Relaxed structures: In0.125Ga0.875As0.625Sb0.375/Al0.5Ga0.5As0.3125Sb0.6875 on InP(001)

Each layer is strained to the substrate's lattice, and an alloy is one quasirandom cell.

A superlattice of the two layers (Al10As26Ga36In2Sb22), relaxed in r2SCAN:
96
Lattice="8.3226 0 0 0 8.3226 0 0 0 35.8599" pbc="T T T"
Ga 0.009 0.025 0.681
Ga 0.026 4.126 0.694
Ga 4.146 0.073 0.781
Ga 4.126 4.073 0.797
As 2.047 0.022 2.126
As 6.269 0.025 2.072
As 6.269 4.122 2.108
As 2.043 4.124 2.192
Ga 6.308 6.263 3.427
Ga 6.27 2.042 3.52
Ga 1.993 6.271 3.51
Ga 2.053 2.034 3.596
As 4.202 1.987 4.923
As 8.274 6.333 4.916
As 8.285 1.992 4.96
Sb 4.189 6.31 4.977
In 8.245 4.172 6.433
Ga 8.233 8.321 6.426
Ga 4.266 0.111 6.527
In 4.259 4.031 6.556
Sb 2.055 0.041 8
As 6.282 0.037 7.989
Sb 2.049 4.127 8.191
As 6.294 4.133 8.178
Ga 6.251 6.284 9.432
Ga 6.343 2.046 9.539
Ga 2.089 6.295 9.607
Ga 1.958 2.032 9.723
Sb 4.195 2.055 11.115
As 8.268 2.056 11.124
Sb 4.213 6.264 11.113
Sb 8.284 6.265 11.108
Ga 8.295 0.099 12.623
Ga 8.289 4.061 12.594
Ga 4.188 0 12.724
Ga 4.191 4.157 12.689
As 2.05 0.027 14.02
As 2.051 4.131 14
As 6.275 0.027 14.077
As 6.271 4.131 14.086
Ga 2.086 2.08 15.446
Ga 1.972 6.238 15.357
Ga 6.355 6.258 15.422
Ga 6.239 2.059 15.51
As 0.026 2.058 16.848
As 4.138 2.055 16.893
As 0.029 6.26 16.882
Sb 4.139 6.263 16.86
Ga 0.011 4.132 18.199
Al 0.092 0.029 18.3
Ga 4.161 4.074 18.307
Ga 4.069 0.082 18.418
Sb 2.049 4.141 19.829
Sb 6.285 4.116 19.834
As 2.037 0.048 19.854
Sb 6.273 0.04 19.887
Ga 2 6.335 21.283
Ga 2.054 2.018 21.392
Ga 6.347 6.216 21.387
Al 6.262 2.102 21.539
As 4.116 2.106 22.844
As 0.047 6.237 22.826
Sb 4.138 6.242 22.821
As 0.042 2.09 22.882
Al 0.019 8.313 24.209
Al 4.149 0.112 24.286
Al 0.108 4.172 24.283
Ga 4.05 4.093 24.358
Sb 6.263 0.015 25.835
Sb 6.248 4.149 25.844
As 2.057 4.153 25.836
Sb 2.065 0.001 25.866
Ga 2.083 6.135 27.349
Al 2.069 2.195 27.351
Al 6.232 6.257 27.446
Al 6.249 2.066 27.474
Sb 0.043 2.075 29.018
Sb 4.117 2.079 29.034
Sb 0.037 6.245 29.012
Sb 4.117 6.243 29.023
Ga 8.318 4.149 30.577
Ga 4.162 4.168 30.611
Al 0.132 0.012 30.658
Ga 4.034 8.316 30.67
Sb 6.246 0.012 32.145
As 2.066 0.018 32.199
Sb 6.257 4.14 32.179
Sb 2.062 4.156 32.163
Ga 1.984 6.323 33.648
Ga 2.085 2.014 33.712
Ga 6.346 6.245 33.722
Al 6.222 2.065 33.815
As 0.019 2.066 35.128
As 4.127 2.066 35.181
Sb 4.142 6.241 35.158
As 0.025 6.251 35.166
